Relaxed surfaces of Mo25As19 (Cm)

Miller indices refer to the conventional cell with roughly a = 13.5 Å, b = 3.3 Å, c = 34.6 Å, beta = 101.1°. A slab's termination, or an adsorbate's site, needn't be the most stable one. Unless it was free, the lattice is the bulk crystal's, which may come from another functional.

A (001) slab (19 As and 25 Mo atoms), relaxed in r2SCAN with the first 31 atoms held:
44
Lattice="3.2816 0 0 1.6408 6.7775 0 0 0 46.5481" pbc="T T F"
Mo 3.282 0.735 11.943
As 3.282 5.424 12.081
As 3.282 1.727 14.227
Mo 3.282 6.41 14.369
As 1.641 4.635 15.015
Mo 1.641 2.356 16.014
Mo 3.282 0.18 16.564
Mo 3.282 4.779 17.113
As 3.282 2.501 18.113
Mo 1.641 0.726 18.757
As 1.641 5.411 18.899
As 1.641 1.709 21.049
Mo 1.641 6.394 21.189
As 3.282 4.619 21.833
Mo 3.282 2.342 22.834
Mo 1.641 0.163 23.384
Mo 1.641 4.762 23.932
As 1.641 2.485 24.934
Mo 3.282 0.709 25.577
As 3.282 5.394 25.716
As 3.282 1.682 27.872
Mo 3.282 6.373 28.009
As 1.641 4.592 28.653
Mo 1.641 2.313 29.662
Mo 3.282 0.132 30.209
Mo 3.282 4.721 30.739
As 3.282 2.454 31.768
Mo 1.641 0.674 32.413
As 1.641 5.363 32.519
As 1.641 1.636 34.738
Mo 1.641 6.336 34.805
As 1.641 1.66 7.32
Mo 1.641 6.484 7.771
As 3.282 4.605 8.078
Mo 3.282 2.398 9.212
Mo 1.641 0.244 9.703
Mo 1.641 4.806 10.268
As 1.641 2.527 11.268
As 3.282 4.521 35.466
Mo 3.281 2.266 36.585
Mo 1.64 0.014 37.02
Mo 1.642 4.63 37.529
Mo 3.281 0.886 38.737
As 3.282 5.604 39.388

A (001) slab (19 As and 25 Mo atoms), relaxed in r2SCAN with the first 30 atoms held:
44
Lattice="3.2816 0 0 1.6408 6.7775 0 0 0 46.2591" pbc="T T F"
Mo 1.641 0.674 11.831
As 1.641 5.363 11.937
As 1.641 1.636 14.156
Mo 1.641 6.336 14.223
As 3.282 4.503 14.846
Mo 3.282 2.25 15.968
Mo 1.641 0.037 16.4
Mo 1.641 4.537 16.92
Mo 3.282 0.721 18.332
As 3.282 5.438 18.676
As 3.282 1.987 20.543
Mo 3.282 6.673 20.856
As 1.641 4.888 21.483
Mo 1.641 2.595 22.416
Mo 3.282 0.46 22.993
Mo 3.282 5.038 23.545
As 3.282 2.756 24.521
Mo 1.641 0.987 25.196
As 1.641 5.676 25.333
As 1.641 1.979 27.48
Mo 1.641 6.662 27.622
As 3.282 4.887 28.268
Mo 3.282 2.608 29.266
Mo 1.641 0.432 29.817
Mo 1.641 5.03 30.366
As 1.641 2.753 31.366
Mo 3.282 0.977 32.01
As 3.282 5.663 32.151
As 3.282 1.96 34.301
Mo 3.282 6.646 34.441
As 3.282 1.609 7.199
Mo 3.282 6.438 7.649
As 1.641 4.551 7.957
Mo 1.641 2.34 9.096
Mo 3.282 0.186 9.585
Mo 3.282 4.739 10.131
As 3.282 2.47 11.16
As 1.641 4.852 35.111
Mo 1.641 2.574 36.114
Mo 3.282 0.355 36.679
Mo 3.282 4.978 37.169
As 3.282 2.77 38.303
Mo 1.641 0.891 38.611
As 1.641 5.715 39.061

A (100) slab (38 As and 50 Mo atoms), relaxed in r2SCAN with the first 53 atoms held:
88
Lattice="3.2816 0 0 0 34.4583 0 0 0 30.9101" pbc="T T F"
Mo 0 8.182 11.635
Mo 1.641 30.199 11.87
Mo 0 20.473 12.099
As 1.641 25.111 12.224
As 0 3.536 12.31
Mo 0 15.824 12.423
As 0 28.163 12.427
As 1.641 6.555 12.604
Mo 1.641 1.506 12.736
Mo 0 11.175 12.741
Mo 0 23.476 13.18
Mo 1.641 13.773 13.374
As 0 18.409 13.498
Mo 1.641 9.116 13.684
As 1.641 21.442 13.72
As 1.641 31.551 13.945
Mo 1.641 4.495 13.992
As 0 34.41 13.953
Mo 1.641 16.776 14.457
Mo 0 29.554 14.483
Mo 0 7.054 14.634
As 1.641 11.704 14.764
Mo 0 2.448 14.874
As 0 14.742 14.995
As 0 24.887 15.228
As 1.641 27.919 15.448
Mo 0 32.504 15.579
Mo 0 10.067 15.722
Mo 1.641 22.855 15.767
Mo 1.641 0.68 15.911
As 0 4.954 16.018
As 1.641 8.025 16.259
As 1.641 18.19 16.504
Mo 1.641 30.513 16.537
As 0 21.222 16.726
Mo 1.641 25.859 16.849
Mo 1.641 3.292 16.965
Mo 0 16.156 17.041
Mo 0 28.449 17.472
As 1.641 33.208 17.573
As 0 11.489 17.769
Mo 0 23.807 17.802
As 1.641 14.524 18
Mo 0 19.159 18.125
Mo 1.641 9.465 18.29
Mo 0 31.483 18.525
Mo 1.641 21.756 18.754
As 0 26.395 18.879
As 1.641 4.82 18.965
Mo 1.641 17.107 19.077
As 1.641 29.447 19.082
As 0 7.838 19.258
Mo 1.641 12.458 19.396
As 0 30.232 6.797
Mo 1.641 28.519 7.897
As 1.641 23.507 8.495
As 0 26.679 8.742
Mo 1.641 30.852 8.793
Mo 0 21.658 9.314
As 0 16.795 9.805
Mo 0 29.215 9.93
As 1.641 19.865 9.989
Mo 0 24.613 10.199
Mo 1.641 14.957 10.609
As 0 31.836 10.68
Mo 1.641 27.113 10.758
As 1.641 10.061 11.048
Mo 1.641 22.559 11.089
As 0 13.164 11.254
Mo 1.641 17.883 11.503
Mo 0 2.749 19.235
Mo 1.641 24.645 19.621
Mo 0 15.044 19.998
As 1.641 19.767 20.242
As 1.641 1.048 20.395
Mo 0 10.358 20.393
As 0 22.83 20.452
Mo 0 5.781 20.65
Mo 0 17.974 20.888
Mo 1.641 8.256 21.283
Mo 1.641 3.585 21.363
As 0 13.049 21.502
As 1.641 16.134 21.691
Mo 1.641 11.239 22.172
Mo 0 1.931 22.285
As 1.641 6.14 22.692
As 0 9.386 22.977
Mo 0 4.244 23.283

A (10-1) slab (38 As and 50 Mo atoms), relaxed in r2SCAN with the first 55 atoms held:
88
Lattice="3.2816 0 0 0 34.5571 0 0 0 31.468" pbc="T T F"
As 1.641 0.458 11.647
Mo 1.641 18.454 11.674
As 0 16.577 11.93
Mo 0 33.117 11.881
As 0 20.537 11.96
Mo 0 14.135 12.427
Mo 1.641 11.875 12.515
Mo 0 9.616 12.604
As 0 3.2 13.052
As 0 7.171 13.089
Mo 0 25.131 13.069
Mo 1.641 5.291 13.343
As 1.641 23.25 13.33
As 1.641 27.18 13.342
Mo 1.641 20.809 13.83
Mo 0 18.548 13.919
Mo 1.641 31.719 13.926
Mo 1.641 16.29 14.007
As 0 33.757 14.315
As 1.641 9.885 14.473
As 1.641 13.847 14.504
As 0 29.816 14.451
Mo 0 11.97 14.76
Mo 0 27.431 15.217
Mo 1.641 25.224 15.334
Mo 0 22.96 15.402
Mo 0 3.747 15.482
As 1.641 1.873 15.748
As 1.641 5.815 15.78
As 0 16.56 15.876
As 0 20.522 15.909
Mo 1.641 18.645 16.162
Mo 1.641 33.994 16.236
Mo 0 31.765 16.262
Mo 1.641 29.734 16.538
Mo 1.641 10.402 16.906
As 0 8.527 17.162
As 0 12.487 17.194
As 1.641 23.261 17.272
As 1.641 27.312 17.328
Mo 0 25.354 17.542
Mo 1.641 3.82 17.732
Mo 0 6.083 17.655
Mo 0 1.551 17.814
Mo 0 17.075 18.31
As 0 33.637 18.283
Mo 1.641 31.738 18.517
As 1.641 15.199 18.566
As 1.641 19.158 18.596
Mo 1.641 12.757 19.063
Mo 1.641 8.237 19.24
Mo 0 10.496 19.151
As 1.641 1.821 19.688
As 1.641 5.793 19.725
Mo 1.641 23.752 19.705
As 1.641 0.081 7.534
Mo 0 32.601 7.91
As 1.641 30.612 8.516
As 0 3.12 8.983
As 0 7.072 9.029
Mo 1.641 5.055 9.069
Mo 0 0.685 9.58
Mo 1.641 33.066 9.733
As 1.641 9.858 10.417
Mo 0 11.762 10.509
As 1.641 13.777 10.457
Mo 0 31.113 10.546
Mo 1.641 7.441 11.027
Mo 0 5.223 11.057
Mo 1.641 2.914 11.152
Mo 0 3.867 19.722
As 0 21.818 19.966
As 0 25.785 20.052
Mo 0 19.388 20.506
Mo 0 14.896 20.62
Mo 1.641 17.096 20.596
As 0 8.586 21.21
Mo 1.641 10.597 21.159
As 0 12.494 21.25
Mo 0 23.7 21.918
Mo 1.641 21.529 22.038
Mo 1.641 25.859 22.076
As 1.641 15.222 22.618
Mo 0 17.244 22.596
As 1.641 19.14 22.701
Mo 1.641 24.129 23.867
As 0 22.009 24.019
As 0 26.21 24.081
